Relaxed structures from a DFT study of interstitial H near the interface of ZrO2/SiO2 on Si(001)

They can include metastable forms and reference structures, such as a clean host or a free molecule. Learned potentials proposed many of the starting structures, and made any amorphous part.

A periodic cell (H5O130Si122Zr33, charge -1), relaxed in r2SCAN:
290
Lattice="10.8885 0 0 0 10.8885 0 1.0815 -0.3679 38.1182" pbc="T T T"
O 2.872 2.729 0.174
O 8.327 8.113 0.227
Si 4.054 3.852 0.294
Si 9.475 9.264 0.278
Si 1.61 1.729 0.43
Si 2.014 7.035 0.388
Si 4.114 9.379 0.433
Si 7.212 6.965 0.505
Si 7.528 1.791 0.573
Si 9.199 3.573 0.619
Si 2.839 0.046 1.629
Si 0.255 8.139 1.556
Si 8.498 0.016 1.729
Si 5.691 2.774 1.662
Si 3.045 5.456 1.734
Si 8.319 5.379 1.809
Si 5.644 8.188 1.758
Si 0.116 2.757 1.869
Si 4.285 1.374 2.989
Si 9.794 6.789 3.012
Si 1.54 9.525 3.013
Si 1.574 4.153 3.085
Si 4.352 6.799 3.146
Si 7.044 9.569 3.06
Si 9.794 1.291 3.211
Si 6.938 4.097 3.172
Si 5.638 0.022 4.4
Si 2.939 2.732 4.392
Si 2.92 8.184 4.404
Si 8.412 8.161 4.385
Si 8.358 2.701 4.458
Si 0.224 5.484 4.455
Si 5.655 5.46 4.55
Si 0.266 10.83 4.51
Si 1.614 1.367 5.806
Si 6.988 1.358 5.801
Si 4.259 4.076 5.821
Si 9.741 4.087 5.794
Si 1.574 6.84 5.801
Si 7.065 6.831 5.822
Si 4.292 9.538 5.782
Si 9.741 9.493 5.814
Si 8.367 -0.009 7.135
Si 2.956 0.012 7.181
Si 0.22 2.722 7.152
Si 5.642 2.724 7.16
Si 8.399 5.444 7.184
Si 2.916 5.466 7.155
Si 0.209 8.153 7.184
Si 5.667 8.185 7.158
Si 4.317 1.374 8.548
Si 9.72 1.357 8.499
Si 1.566 4.109 8.514
Si 7.003 4.078 8.521
Si 4.297 6.804 8.516
Si 1.573 9.523 8.522
Si 7.03 9.542 8.527
Si 9.747 6.803 8.562
Si 5.693 0.016 9.895
Si 11.058 -0.026 9.855
Si 8.35 2.703 9.877
Si 2.957 2.78 9.863
Si 5.65 5.441 9.888
Si 11.101 5.437 9.91
Si 2.951 8.174 9.884
Si 8.366 8.171 9.904
Si 1.564 1.375 11.101
Si 9.686 4.081 11.223
Si 1.586 6.813 11.249
Si 4.351 9.528 11.231
Si 7.024 1.354 11.312
Si 4.317 4.103 11.303
Si 6.985 6.812 11.255
Si 9.705 9.531 11.293
Si 2.966 0.081 12.436
Si 11.062 2.651 12.461
Si 2.967 5.512 12.643
Si 8.34 5.459 12.605
Si 11.107 8.166 12.608
Si 8.323 -0.046 12.72
Si 5.675 2.724 12.687
Si 5.669 8.17 12.673
Si 1.531 4.035 13.743
Si 1.663 9.601 13.777
Si 9.775 1.322 13.947
Si 4.274 1.311 13.968
Si 9.726 6.817 13.969
Si 7.01 4.119 14.054
Si 4.244 6.913 14.108
Si 6.992 9.478 14.185
Si 2.616 2.511 15.112
Si 10.938 5.181 15.099
Si 0.538 0.177 15.186
Si 8.717 2.959 15.216
Si 3.262 8.783 15.278
Si 5.09 10.401 15.278
Si 5.847 5.745 15.362
Si 8.227 7.852 15.499
O 1.555 1.378 15.622
O 9.843 4.074 15.675
O 7.05 6.762 15.793
H 0.852 5.809 16.169
O 8.148 2.175 16.524
O 3.036 3.301 16.461
O 11.161 10.248 16.578
H 5.376 -0.052 16.674
O 2.47 8.695 16.738
O 5.136 5.351 16.767
O 8.881 8.138 16.977
Si 1.245 9.396 17.587
O 6.386 3.412 17.949
O 10.024 5.956 17.946
Si 7.844 2.691 18.039
Si 2.534 3.38 18.008
O 1.018 4.001 18.058
Si 5.29 4.578 18.178
Si 9.758 7.528 18.223
O 11.194 8.268 18.251
O 9.148 3.586 18.416
O 2.58 1.916 18.65
Si 10.458 4.54 18.638
O 3.778 4.213 18.671
O 1.886 10.309 18.74
O 7.591 1.446 19.001
O 5.96 5.491 19.33
Si 1.977 0.782 19.634
O 8.973 7.727 19.645
O 11.408 1.294 20.076
O 6.655 10.119 20.067
O 10.703 4.81 20.197
Si 7.528 0.594 20.373
H 9.445 2.545 20.589
O 9.049 0.267 20.816
O 2.925 0.557 20.916
Si 6.347 5.15 20.873
Si 10.256 1.338 21.23
O 7.789 4.528 21.202
Si 9.206 7.97 21.249
Zr 5.977 8.797 21.354
O 5.237 4.116 21.483
O 6.311 6.629 21.55
O 10.393 8.927 21.56
O 6.892 1.346 21.655
O 3.239 5.738 21.743
Zr 9.738 4.374 21.829
O 4.129 8.212 21.976
O 9.335 6.558 22.095
O 7.854 8.533 22.068
O 2.795 3.125 22.223
O 1.537 7.687 22.226
Si 3.856 4.335 22.265
O 10.913 0.312 22.481
O 10.487 2.566 22.458
Si 2.991 7.162 22.46
O 5.361 10.28 22.631
Zr 3.15 0.996 22.846
O 11.35 4.94 23.188
Zr 11.539 9.268 23.154
Zr 7.59 6.568 23.341
O 2.583 9.936 23.367
Zr 6.574 0.861 23.572
O 4.875 1.957 23.683
O 3.839 4.548 23.921
O 6.465 4.959 23.918
O 1.691 1.716 23.974
O 8.876 4.825 23.985
O 8.415 1.915 24.066
O 3.333 7.162 24.128
O 5.887 7.571 24.109
Zr 10.464 1.454 24.214
Zr 1.794 3.789 24.193
Zr 4.44 9.163 24.205
O 11.481 7.817 24.75
Zr 10.452 6.025 24.761
O 8.713 7.417 24.825
O 6.269 10.115 24.931
O 10.716 10.45 24.895
Zr 7.546 3.582 25.108
Zr 5.027 5.902 25.071
O 3.771 0.271 25.192
O 11.005 3.126 25.368
O 6.581 1.658 25.624
O 1.384 5.454 25.568
Zr 4.531 2.208 25.813
O 2.723 3.044 26.02
O 5.617 3.996 26.064
Zr 2.135 7.281 26.103
O 3.739 8.716 26.126
O 6.704 6.26 26.439
O 3.775 5.999 26.641
O 8.585 9.734 26.598
O 9.793 6.005 26.689
Zr 6.793 -0.246 26.814
Zr 8.308 7.561 26.832
Zr 10.515 10.316 26.929
O 1.488 0.758 27.01
O 8.025 3.719 27.023
O 1.329 9.093 27.022
Zr 3.059 10.435 27.009
O 9.929 1.409 27.061
Zr 0.986 2.719 27.241
O 4.728 0.881 27.478
O 6.459 8.827 27.683
Zr 6.522 4.887 28
O 10.019 7.997 28.083
O 1.865 6.811 28.195
O 7.292 1.094 28.3
O 10.412 3.899 28.317
Zr 8.921 2.435 28.498
O 2.271 3.75 28.474
O 4.924 3.651 28.605
Zr 3.381 5.458 28.63
O 8.063 6.167 28.665
Zr 10.002 5.868 28.824
O 5.235 6.376 28.999
O 2.863 9.617 29.007
Zr 0.885 8.504 29.128
O 10.65 10.334 29.052
Zr 5.625 1.838 29.338
O 0.9 1.871 29.536
O 7.332 3.426 29.537
Zr 5.797 8.319 29.531
O 5.431 10.49 29.85
O 3.734 1.483 30.044
O 11.035 6.977 30.272
O 9.256 1.828 30.434
Zr 2.365 2.951 30.37
O 2.885 5.111 30.542
O 7.419 8.209 30.543
Zr 3.605 10.335 30.686
Zr 10.91 0.483 30.766
O 9.578 4.62 30.925
O 4.461 8.463 31.098
O 1.025 9.369 31.056
O 5.871 2.479 31.419
Zr 7.949 3.229 31.539
O 1.977 0.879 31.806
O 1.08 3.669 31.878
Si 7.724 8.411 32.114
O 3.549 3.383 32.246
Si 10.602 4.496 32.152
O 7.097 4.931 32.247
Zr 11.187 7.894 32.312
O 9.188 7.872 32.409
O 9.894 0.051 32.479
O 2.438 7.217 32.456
O 7.455 9.955 32.503
Zr 2.546 5.179 32.643
Si 4.867 2.593 32.694
O 7.848 1.71 32.827
O 11.246 5.828 32.792
O 6.538 7.582 32.947
O 3.224 9.844 32.916
Si 8.419 0.236 33.11
O 4.288 1.126 33.111
Si 2.775 0.487 33.184
O 4.763 5.931 33.172
Zr 4.104 7.966 33.163
O 9.8 3.601 33.286
Si 6.41 5.931 33.276
O 5.471 3.311 34.039
O 11.223 8.718 34.139
O 1.948 0.786 34.509
O 2.43 5.198 34.623
O 8.27 0.059 34.739
O 7.224 5.819 34.692
Si 10.01 3.44 34.929
O 3.431 7.607 35.036
O 11.531 2.884 35.294
O 9.276 7.463 35.449
O 3.509 2.544 35.541
O 8.819 2.505 35.467
O 9.664 4.907 35.512
Si 1.979 1.956 35.636
Si 5.136 2.797 35.559
Si 2.449 6.448 35.642
Si 10.772 8.135 35.561
Si 7.833 1.24 35.747
O 6.221 1.572 35.728
Si 8.508 6.052 35.665
O 11.837 6.985 35.959
O 5.457 3.801 36.814
O 10.812 9.224 36.806
O 1.887 1.258 37.103
O 2.877 5.868 37.109
O 7.87 5.996 37.166
O 8.175 0.769 37.251
H 5.845 9.583 37.341
H 10.779 3.635 37.417
O 4.112 7.876 38.081

A periodic cell (H5O130Si122Zr33, charge +1), relaxed in HSE06:
290
Lattice="10.8885 0 0 0 10.8885 0 1.0815 -0.3679 38.1182" pbc="T T T"
O 2.862 2.72 0.2
Si 4.04 3.844 0.305
O 8.325 8.112 0.261
Si 9.469 9.264 0.292
Si 1.6 1.722 0.438
Si 2.011 7.049 0.39
Si 7.205 6.97 0.522
Si 4.109 9.389 0.458
Si 7.516 1.795 0.593
Si 9.182 3.572 0.648
Si 0.25 8.143 1.57
Si 8.489 0.016 1.74
Si 2.83 0.052 1.651
Si 5.679 2.777 1.681
Si 3.033 5.458 1.735
Si 8.309 5.383 1.83
Si 5.639 8.191 1.775
Si 0.108 2.754 1.879
Si 4.277 1.378 3.006
Si 9.79 6.793 3.023
Si 1.531 9.528 3.03
Si 1.567 4.155 3.09
Si 7.04 9.571 3.074
Si 9.787 1.291 3.22
Si 6.927 4.101 3.188
Si 4.343 6.797 3.152
Si 5.636 0.026 4.41
Si 2.934 2.74 4.402
Si 2.917 8.186 4.411
Si 8.41 8.165 4.396
Si 8.354 2.705 4.464
Si 0.22 5.486 4.463
Si 0.258 10.835 4.525
Si 5.645 5.466 4.563
Si 1.612 1.374 5.816
Si 6.986 1.364 5.808
Si 4.254 4.08 5.833
Si 9.738 4.09 5.799
Si 1.572 6.842 5.806
Si 7.062 6.836 5.831
Si 4.29 9.541 5.788
Si 9.735 9.496 5.828
Si 8.361 -0.001 7.146
Si 2.96 0.018 7.186
Si 0.219 2.732 7.16
Si 5.645 2.731 7.167
Si 8.397 5.448 7.189
Si 2.912 5.472 7.164
Si 0.212 8.157 7.189
Si 5.666 8.193 7.165
Si 9.722 1.363 8.502
Si 1.563 4.122 8.527
Si 7.006 4.082 8.529
Si 4.3 6.808 8.518
Si 1.576 9.53 8.523
Si 7.022 9.55 8.54
Si 4.32 1.383 8.553
Si 9.747 6.809 8.562
Si 5.695 0.039 9.916
Si 11.063 -0.022 9.855
Si 8.361 2.708 9.882
Si 2.958 2.786 9.866
Si 5.653 5.447 9.89
Si 11.093 5.45 9.924
Si 2.956 8.185 9.885
Si 8.373 8.18 9.901
Si 1.556 1.384 11.099
Si 9.695 4.078 11.238
Si 7.001 6.819 11.242
Si 4.361 9.516 11.241
Si 7.053 1.36 11.328
Si 4.319 4.104 11.299
Si 1.605 6.826 11.254
Si 9.705 9.548 11.291
Si 2.974 0.126 12.456
Si 11.078 2.656 12.486
Si 2.968 5.508 12.644
Si 8.345 5.467 12.599
Si 11.067 8.167 12.63
Si 5.695 2.736 12.678
Si 5.709 8.184 12.664
Si 8.344 -0.049 12.752
Si 1.834 9.438 13.671
Si 1.542 4.037 13.764
Si 4.323 1.323 13.975
Si 9.818 1.307 13.97
Si 7.004 4.146 14.043
Si 9.722 6.796 13.993
Si 4.272 6.922 14.053
Si 7.022 9.469 14.202
Si 2.658 2.511 15.105
Si 10.937 5.165 15.12
Si 8.693 2.973 15.213
Si 3.349 8.766 15.315
Si 5.136 10.415 15.29
Si 5.854 5.772 15.383
O 1.696 1.261 15.527
Si 8.247 7.846 15.527
O 9.836 4.06 15.684
O 7.058 6.773 15.819
Si 11.107 0.694 15.888
H 0.821 5.792 16.211
O 0.469 10.04 16.364
O 8.096 2.22 16.528
O 3.007 3.32 16.461
H 5.407 -0.043 16.689
O 5.112 5.399 16.772
O 2.587 8.553 16.761
H 10.56 1.424 17.047
O 8.92 8.117 16.998
Si 1.344 9.291 17.536
Si 2.549 3.399 18.016
O 6.426 3.532 17.962
O 10.012 5.925 18.023
Si 7.823 2.721 18.053
O 1.031 4.001 18.113
Si 5.288 4.652 18.195
Si 9.792 7.513 18.249
O 11.249 8.225 18.23
O 9.189 3.493 18.495
O 2.611 1.917 18.621
O 1.948 10.295 18.638
O 3.789 4.227 18.672
Si 10.463 4.508 18.694
O 7.469 1.493 19.008
O 5.921 5.574 19.356
Si 2.033 0.749 19.564
O 9.037 7.775 19.672
O 11.412 1.206 19.945
O 6.619 10.103 20.041
Si 7.504 0.559 20.323
O 10.676 4.739 20.259
O 9.09 0.248 20.531
O 2.911 0.559 20.892
Si 6.365 5.207 20.88
Si 10.362 1.013 21.14
O 7.809 4.55 21.136
Si 9.194 8.008 21.282
Zr 5.959 8.822 21.384
O 5.271 4.172 21.508
O 6.355 6.674 21.576
O 7.034 1.236 21.701
O 10.376 8.954 21.652
O 3.239 5.764 21.761
O 10.019 2.413 21.941
Zr 9.698 4.466 21.903
O 4.119 8.235 21.935
O 9.306 6.597 22.122
O 7.848 8.592 22.077
O 2.854 3.15 22.223
Si 3.884 4.374 22.279
O 1.535 7.685 22.259
O 11.023 0.281 22.425
Si 3.007 7.191 22.47
O 5.357 10.295 22.665
Zr 3.134 1.034 22.823
O 11.271 4.798 23.228
Zr 0.682 9.228 23.216
Zr 7.57 6.656 23.413
O 2.575 9.967 23.362
Zr 6.569 0.874 23.613
O 4.865 1.942 23.672
O 1.598 1.818 23.806
O 3.847 4.597 23.93
O 6.46 5.039 23.934
O 8.845 4.888 24.012
Zr 10.425 1.546 24.059
O 8.405 2.01 24.086
O 3.343 7.22 24.134
O 5.873 7.637 24.131
Zr 4.423 9.222 24.247
Zr 1.843 3.832 24.252
Zr 10.416 6.033 24.831
O 11.454 7.841 24.78
O 8.719 7.457 24.872
O 10.638 10.631 24.853
O 6.226 10.175 24.984
Zr 7.499 3.634 25.141
Zr 5.023 5.944 25.097
O 3.705 0.314 25.191
O 10.999 3.074 25.353
O 1.372 5.487 25.549
O 6.569 1.701 25.618
Zr 4.527 2.201 25.824
O 2.704 3.025 25.989
O 5.58 4.024 26.047
Zr 2.132 7.317 26.14
O 3.702 8.767 26.144
O 6.694 6.283 26.445
O 3.746 6.033 26.633
O 8.599 9.775 26.63
O 9.779 6.011 26.706
Zr 6.805 -0.227 26.869
Zr 8.299 7.594 26.888
Zr 10.517 10.43 26.922
O 1.471 0.791 27.007
O 7.983 3.759 27.036
O 1.28 9.135 27.012
Zr 3.023 10.47 27.044
O 9.933 1.471 27.168
Zr 0.936 2.733 27.265
O 4.709 0.9 27.461
O 6.494 8.842 27.698
Zr 6.499 4.924 28.018
O 9.976 7.951 28.135
O 1.888 6.873 28.189
O 7.259 1.15 28.301
O 10.388 3.935 28.329
Zr 8.887 2.499 28.544
O 2.252 3.765 28.452
O 4.915 3.677 28.595
Zr 3.358 5.474 28.639
O 8.027 6.192 28.67
Zr 9.96 5.885 28.881
O 5.205 6.402 28.982
O 2.795 9.688 29.022
O 10.622 10.343 29.019
Zr 0.833 8.526 29.13
Zr 5.603 1.888 29.351
O 0.887 1.888 29.533
Zr 5.784 8.336 29.546
O 7.3 3.468 29.56
O 5.405 10.499 29.805
O 3.728 1.517 30.039
O 11.044 6.968 30.263
O 9.236 1.858 30.433
Zr 2.341 2.97 30.363
O 2.869 5.11 30.52
O 7.387 8.232 30.556
Zr 3.611 10.367 30.679
Zr 10.883 0.491 30.753
O 9.555 4.636 30.941
O 0.924 9.374 31.044
O 4.444 8.496 31.075
O 5.853 2.497 31.42
Zr 7.921 3.252 31.57
O 1.949 0.877 31.779
O 1.071 3.695 31.858
Si 7.715 8.43 32.124
O 3.53 3.408 32.226
Si 10.592 4.505 32.16
O 7.083 4.94 32.279
Zr 11.166 7.898 32.326
O 2.43 7.225 32.438
O 9.18 7.882 32.385
O 9.882 0.096 32.459
O 7.461 9.973 32.509
Zr 2.531 5.196 32.642
Si 4.836 2.607 32.69
O 7.834 1.728 32.82
O 11.244 5.838 32.782
O 3.202 9.856 32.877
O 6.531 7.601 32.951
Si 8.415 0.261 33.113
O 4.25 1.135 33.068
Si 2.742 0.493 33.164
O 4.755 5.964 33.165
Zr 4.079 7.978 33.157
O 9.807 3.611 33.296
Si 6.399 5.956 33.295
O 5.433 3.305 34.04
O 11.192 8.716 34.138
O 1.928 0.797 34.493
O 2.432 5.232 34.604
O 8.275 0.082 34.738
O 7.208 5.848 34.71
Si 10.008 3.447 34.944
O 3.422 7.636 35.014
O 11.527 2.888 35.312
O 3.499 2.526 35.546
O 8.818 2.51 35.468
O 9.645 4.911 35.518
O 9.27 7.463 35.464
Si 1.969 1.946 35.643
Si 5.122 2.787 35.565
Si 2.45 6.474 35.634
Si 10.76 8.14 35.571
O 6.221 1.576 35.717
Si 8.496 6.059 35.683
Si 7.832 1.252 35.755
O 11.839 7.001 35.948
O 5.441 3.782 36.825
O 10.803 9.217 36.821
O 1.887 1.244 37.107
O 2.883 5.904 37.099
O 7.867 6.003 37.184
O 8.164 0.795 37.263
H 10.749 3.632 37.441
H 5.842 9.598 37.371
O 4.106 7.893 38.108

A periodic cell (H5O130Si122Zr33, charge +1), relaxed in HSE06:
290
Lattice="10.8885 0 0 0 10.8885 0 1.0815 -0.3679 38.1182" pbc="T T T"
O 2.853 2.707 0.188
Si 4.03 3.83 0.307
O 8.315 8.098 0.251
Si 9.458 9.25 0.296
Si 1.591 1.709 0.434
Si 1.999 7.033 0.393
Si 7.196 6.956 0.521
Si 4.097 9.373 0.451
Si 7.504 1.781 0.594
Si 9.17 3.555 0.643
Si 2.818 0.035 1.643
Si 0.237 8.126 1.568
Si 8.473 -0.001 1.738
Si 5.666 2.759 1.679
Si 3.02 5.441 1.735
Si 8.296 5.366 1.825
Si 5.625 8.174 1.769
Si 0.095 2.737 1.873
Si 4.262 1.359 3
Si 9.776 6.774 3.019
Si 1.52 9.511 3.022
Si 1.552 4.137 3.085
Si 4.331 6.781 3.147
Si 7.024 9.553 3.069
Si 9.774 1.273 3.214
Si 6.914 4.083 3.181
Si 5.618 0.006 4.403
Si 2.917 2.72 4.394
Si 8.394 8.145 4.387
Si 2.902 8.168 4.403
Si 8.338 2.684 4.455
Si 0.204 5.466 4.457
Si 0.244 10.814 4.513
Si 5.631 5.445 4.555
Si 6.969 1.342 5.799
Si 1.594 1.353 5.804
Si 4.237 4.061 5.821
Si 9.72 4.069 5.789
Si 1.556 6.824 5.798
Si 7.046 6.815 5.821
Si 4.273 9.521 5.78
Si 9.722 9.476 5.814
Si 8.347 -0.026 7.129
Si 11.086 2.706 7.145
Si 2.937 -0.003 7.173
Si 5.621 2.707 7.153
Si 8.379 5.426 7.176
Si 2.896 5.452 7.151
Si 11.081 8.137 7.178
Si 5.648 8.169 7.151
Si 9.701 1.338 8.489
Si 4.297 1.357 8.539
Si 1.543 4.095 8.502
Si 6.982 4.061 8.511
Si 4.279 6.79 8.507
Si 9.729 6.784 8.548
Si 1.557 9.507 8.514
Si 7.011 9.524 8.519
Si 11.039 -0.046 9.841
Si 2.931 2.763 9.845
Si 5.674 -0.001 9.881
Si 8.328 2.682 9.862
Si 5.628 5.423 9.874
Si 11.086 5.426 9.897
Si 8.349 8.148 9.888
Si 2.939 8.163 9.874
Si 1.546 1.352 11.085
Si 9.667 4.065 11.198
Si 1.572 6.804 11.233
Si 6.965 6.795 11.237
Si 4.339 9.516 11.222
Si 7.006 1.333 11.297
Si 4.287 4.086 11.28
Si 9.69 9.505 11.273
Si 2.95 0.068 12.423
Si 11.039 2.635 12.433
Si 8.323 5.436 12.579
Si 2.954 5.508 12.626
Si 11.102 8.16 12.594
Si 8.301 -0.083 12.695
Si 5.635 2.696 12.654
Si 5.665 8.159 12.657
Si 1.528 3.999 13.712
Si 1.655 9.594 13.775
Si 9.779 1.266 13.909
Si 9.693 6.814 13.937
Si 4.256 1.291 13.958
Si 6.946 4.118 14.01
Si 4.24 6.908 14.085
Si 6.989 9.453 14.182
Si 10.954 5.203 15.019
Si 2.617 2.507 15.11
Si 8.571 2.83 15.106
Si 0.553 0.175 15.195
Si 3.267 8.768 15.252
Si 5.086 10.383 15.26
Si 5.839 5.763 15.356
Si 8.237 7.836 15.512
O 1.527 1.409 15.628
O 9.772 4.032 15.693
O 7.079 6.728 15.793
H 0.755 5.72 16.213
O 3.034 3.331 16.445
O 8.147 2.164 16.53
O 11.203 10.262 16.601
H 5.365 -0.073 16.659
H 9.702 3.978 16.683
O 2.485 8.666 16.72
O 5.131 5.404 16.773
O 8.921 8.078 16.992
Si 1.3 9.396 17.58
O 6.532 3.582 17.926
Si 7.9 2.744 18.032
Si 2.621 3.397 18.009
O 10.114 5.973 18.089
O 1.128 4.066 18.151
Si 5.353 4.665 18.185
O 9.326 3.574 18.267
Si 9.802 7.56 18.269
O 11.231 8.304 18.279
O 2.647 1.923 18.622
O 3.878 4.189 18.673
O 1.992 10.297 18.723
Si 10.582 4.568 18.758
O 7.604 1.596 19.082
O 5.966 5.581 19.359
Si 2.069 0.777 19.591
O 9.023 7.797 19.686
O 11.45 1.259 19.972
O 6.662 10.167 20.046
O 10.694 4.684 20.324
Si 7.566 0.6 20.361
O 9.142 0.25 20.573
O 2.951 0.609 20.921
Si 6.392 5.218 20.89
O 7.832 4.538 21.125
Si 10.413 1.027 21.17
Si 9.201 8.018 21.297
Zr 5.988 8.856 21.37
O 5.294 4.189 21.52
O 6.388 6.687 21.581
O 7.083 1.272 21.733
O 10.386 8.954 21.682
O 3.268 5.782 21.765
O 4.16 8.25 21.943
O 10.042 2.413 21.984
Zr 9.685 4.458 21.973
O 9.304 6.599 22.123
O 7.859 8.614 22.091
O 2.871 3.173 22.247
Si 3.907 4.393 22.293
O 1.571 7.706 22.252
O 11.084 0.29 22.443
Si 3.041 7.21 22.474
O 5.405 10.304 22.671
Zr 3.152 1.056 22.853
Zr 0.713 9.234 23.227
O 11.288 4.819 23.25
Zr 7.582 6.683 23.435
O 2.609 9.976 23.372
Zr 6.596 0.89 23.637
O 4.89 1.956 23.688
O 1.617 1.839 23.834
O 3.868 4.618 23.943
O 6.483 5.056 23.943
O 8.863 4.899 24.024
Zr 10.451 1.551 24.09
O 8.429 2.027 24.113
O 3.368 7.236 24.138
O 5.896 7.65 24.159
Zr 1.865 3.852 24.271
Zr 4.449 9.237 24.254
O 11.481 7.846 24.787
Zr 10.436 6.046 24.856
O 8.745 7.469 24.89
O 10.655 10.629 24.864
O 6.244 10.189 25
Zr 5.044 5.955 25.112
O 3.722 0.332 25.2
Zr 7.513 3.646 25.164
O 11.015 3.092 25.37
O 6.588 1.713 25.637
O 1.393 5.5 25.571
Zr 4.545 2.209 25.846
O 2.726 3.038 26.003
O 5.597 4.034 26.055
Zr 2.157 7.33 26.154
O 3.723 8.781 26.15
O 6.719 6.282 26.457
O 3.768 6.047 26.644
O 8.614 9.781 26.645
O 9.794 6.014 26.724
Zr 6.819 -0.225 26.89
Zr 8.315 7.601 26.909
Zr 10.531 10.434 26.937
O 1.486 0.797 27.008
O 1.297 9.14 27.021
O 8.002 3.766 27.053
Zr 3.038 10.478 27.055
O 9.946 1.476 27.171
Zr 0.952 2.74 27.281
O 4.728 0.899 27.473
O 6.51 8.84 27.708
Zr 6.517 4.929 28.036
O 9.992 7.956 28.149
O 1.914 6.884 28.201
O 7.278 1.152 28.316
O 10.404 3.938 28.341
O 2.269 3.769 28.462
Zr 8.905 2.5 28.558
O 4.932 3.675 28.596
Zr 3.374 5.478 28.651
O 8.041 6.2 28.686
Zr 9.972 5.885 28.902
O 5.221 6.401 28.993
O 2.808 9.698 29.031
O 10.637 10.348 29.027
Zr 0.848 8.529 29.143
Zr 5.619 1.892 29.364
O 0.899 1.89 29.532
O 7.315 3.471 29.57
Zr 5.795 8.337 29.558
O 5.423 10.501 29.813
O 3.742 1.52 30.043
O 11.063 6.966 30.271
O 9.254 1.863 30.445
Zr 2.352 2.97 30.371
O 2.884 5.111 30.527
O 7.399 8.227 30.561
Zr 3.629 10.371 30.689
Zr 10.897 0.493 30.764
O 9.565 4.645 30.941
O 4.452 8.496 31.079
O 0.93 9.375 31.053
O 5.862 2.501 31.426
Zr 7.933 3.255 31.584
O 1.958 0.879 31.779
O 1.077 3.696 31.86
Si 7.724 8.424 32.131
O 3.535 3.405 32.231
Si 10.599 4.508 32.163
O 7.086 4.942 32.276
Zr 11.175 7.899 32.34
O 2.436 7.225 32.444
O 9.188 7.875 32.389
O 9.888 0.094 32.462
O 7.469 9.969 32.507
Zr 2.539 5.196 32.65
Si 4.842 2.606 32.695
O 7.838 1.722 32.82
O 11.25 5.838 32.79
O 3.207 9.855 32.879
O 6.536 7.6 32.955
Si 8.421 0.256 33.116
O 4.258 1.131 33.063
Si 2.748 0.492 33.167
O 4.757 5.964 33.164
Zr 4.082 7.977 33.169
O 9.803 3.61 33.289
Si 6.402 5.954 33.297
O 5.436 3.305 34.043
O 11.192 8.719 34.145
O 1.928 0.793 34.49
O 2.437 5.226 34.606
O 8.276 0.075 34.737
O 7.208 5.841 34.709
Si 10.006 3.441 34.942
O 3.423 7.627 35.019
O 11.526 2.884 35.301
O 3.497 2.52 35.538
O 8.815 2.504 35.46
O 9.646 4.906 35.512
O 9.268 7.457 35.459
Si 1.966 1.942 35.641
Si 5.12 2.781 35.569
Si 2.449 6.466 35.64
Si 10.757 8.136 35.576
O 6.218 1.569 35.711
Si 8.495 6.053 35.684
Si 7.83 1.245 35.754
O 11.837 6.994 35.941
O 5.437 3.773 36.828
O 10.799 9.209 36.825
O 1.88 1.236 37.099
O 2.874 5.888 37.1
O 7.863 5.991 37.179
O 8.16 0.784 37.258
H 10.73 3.609 37.432
H 5.828 9.578 37.361
O 4.092 7.877 38.102
